Relaxed structures: TaS2

The amount of Te in TaS2 was varied, by putting it in place of one Ta atom (site 1 of 2) in cells of 36 and 12 atoms. In each cell the atoms and the lattice relaxed.

Te substituting for Ta (site 1 of 2) in TaS2 (P63/mmc), 8.33% Te, relaxed in r2SCAN+D3(BJ):
{"group": "P-31m", "cell": {"a": 5.856, "c": 23.608}, "sites": [["S", "6k", 0, 0.3331, 0.3145], ["S", "6k", 0, 0.3333, 0.5639], ["S", "6k", 0, 0.334, 0.185], ["S", "6k", 0, 0.3475, 0.9346], ["Ta", "1b", 0, 0, 0.5], ["Ta", "2c", "1/3", "2/3", 0], ["Ta", "2d", "1/3", "2/3", 0.5], ["Ta", "2e", 0, 0, 0.2496], ["Ta", "4h", "1/3", "2/3", 0.2499], ["Te", "1a", 0, 0, 0]]}

Te substituting for Ta (site 1 of 2) in TaS2 (P63/mmc), 8.33% Te, relaxed in rVV10:
{"group": "P-31m", "cell": {"a": 5.936, "c": 23.721}, "sites": [["S", "6k", 0, 0.3331, 0.3152], ["S", "6k", 0, "1/3", 0.5645], ["S", "6k", 0, 0.334, 0.1845], ["S", "6k", 0, 0.3503, 0.9336], ["Ta", "1b", 0, 0, 0.5], ["Ta", "2c", "1/3", "2/3", 0], ["Ta", "2d", "1/3", "2/3", 0.5], ["Ta", "2e", 0, 0, 0.2497], ["Ta", "4h", "1/3", "2/3", 0.25], ["Te", "1a", 0, 0, 0]]}

Te substituting for Ta (site 1 of 2) in TaS2 (P63/mmc), 8.33% Te, relaxed in HSE06+D3(BJ):
{"group": "P-31m", "cell": {"a": 5.77, "c": 22.606}, "sites": [["S", "6k", 0, 0.333, 0.6829], ["S", "6k", 0, 0.3333, 0.4328], ["S", "6k", 0, 0.3345, 0.8181], ["S", "6k", 0, 0.348, 0.0685], ["Ta", "1b", 0, 0, 0.5], ["Ta", "2c", "1/3", "2/3", 0], ["Ta", "2d", "1/3", "2/3", 0.5], ["Ta", "2e", 0, 0, 0.2493], ["Ta", "4h", "1/3", "2/3", 0.2497], ["Te", "1a", 0, 0, 0]]}

Te substituting for Ta (site 1 of 2) in TaS2 (P63/mmc), 25% Te, relaxed in r2SCAN+D3(BJ):
12
Lattice="3.4165 0 0 -1.7083 2.9588 0 0 0 23.9882" pbc="T T T"
Te 0 0 0
S 0 1.973 1.699
S 1.708 0.986 4.589
Ta 0 0 6.109
S 1.708 0.986 7.627
S 0 1.973 10.501
Ta 0 0 11.994
S 1.708 0.986 13.487
S 0 1.973 16.362
Ta 0 0 17.88
S 0 1.973 19.399
S 1.708 0.986 22.289

Te substituting for Ta (site 1 of 2) in TaS2 (P63/mmc), 25% Te, relaxed in rVV10:
12
Lattice="3.4673 0 0 -1.7336 3.0028 0 0 0 24.0835" pbc="T T T"
Te 0 0 0
S 0 2.002 1.737
S 1.734 1.001 4.604
Ta 0 0 6.143
S 1.734 1.001 7.684
S 0 2.002 10.529
Ta 0 0 12.042
S 1.734 1.001 13.554
S 0 2.002 16.4
Ta 0 0 17.94
S 0 2.002 19.48
S 1.734 1.001 22.346

Te substituting for Ta (site 1 of 2) in TaS2 (P63/mmc), 25% Te, relaxed in HSE06+D3(BJ):
12
Lattice="3.3662 0 0 -1.6831 2.9152 0 0 0 23.0587" pbc="T T T"
Te 0 0 0
S 0 1.943 1.686
S 1.683 0.972 4.347
Ta 0 0 5.868
S 1.683 0.972 7.386
S 0 1.943 10.024
Ta 0 0 11.529
S 1.683 0.972 13.034
S 0 1.943 15.672
Ta 0 0 17.19
S 0 1.943 18.711
S 1.683 0.972 21.372
